Relaxed point defects in SbCu3Se4 (I-42m)

Each is one defect in a periodic cell, named by the atoms that it adds and removes. Nearby atoms may have rearranged, and its site needn't be the most stable one. Unless it was free, the lattice is the bulk crystal's, which may come from another functional.

One Cu vacancy (Cu17Sb6Se24), relaxed in r2SCAN:
47
Lattice="2.8328 -8.4983 -5.6406 2.8328 8.4983 -5.6406 8.4983 -2.8328 5.6406" pbc="T T T"
Sb 5.664 0.002 -11.265
Cu 5.633 -2.816 -8.423
Cu 8.48 0.032 -8.423
Cu 5.7 2.823 -8.431
Se 7.006 -4.328 -7.142
Se 4.34 -1.326 -7.087
Se 9.986 -1.345 -7.132
Se 6.993 1.333 -7.093
Se 4.329 4.328 -7.136
Cu 5.663 -5.655 -5.639
Sb 8.477 -2.821 -5.598
Cu 11.327 -0.012 -5.626
Sb 2.852 2.818 -5.6
Se 6.994 -1.32 -4.189
Se 4.344 1.33 -4.186
Se 6.988 -7.004 -4.134
Se 4.322 -4.325 -4.138
Se 10.01 -4.335 -4.131
Se 12.662 -1.336 -4.109
Se 9.989 1.335 -4.138
Se 7.004 4.325 -4.147
Se 4.332 6.999 -4.116
Cu 5.697 -2.812 -2.857
Cu 2.853 0.037 -2.851
Cu 8.495 -5.667 -2.825
Cu 11.346 -2.868 -2.779
Cu 8.487 -0.037 -2.846
Cu 5.633 2.824 -2.849
Cu 8.493 5.66 -2.819
Se 9.817 -7.18 -1.503
Se 7.17 -4.15 -1.516
Se 4.167 -1.497 -1.52
Se 9.841 -1.488 -1.498
Se 1.506 1.496 -1.505
Se 7.168 1.501 -1.528
Se 9.833 4.162 -1.504
Sb 5.657 -5.679 -0.041
Sb 11.346 -5.652 -0.041
Cu 2.833 -2.824 0.002
Cu 8.509 -2.836 -0.003
Sb 5.668 0.005 -0.013
Cu 8.492 2.824 -0.005
Se 9.843 -4.171 1.5
Se 7.165 -1.505 1.502
Se 9.831 1.51 1.51
Cu 8.502 -5.67 2.815
Cu 8.501 -0.002 2.821
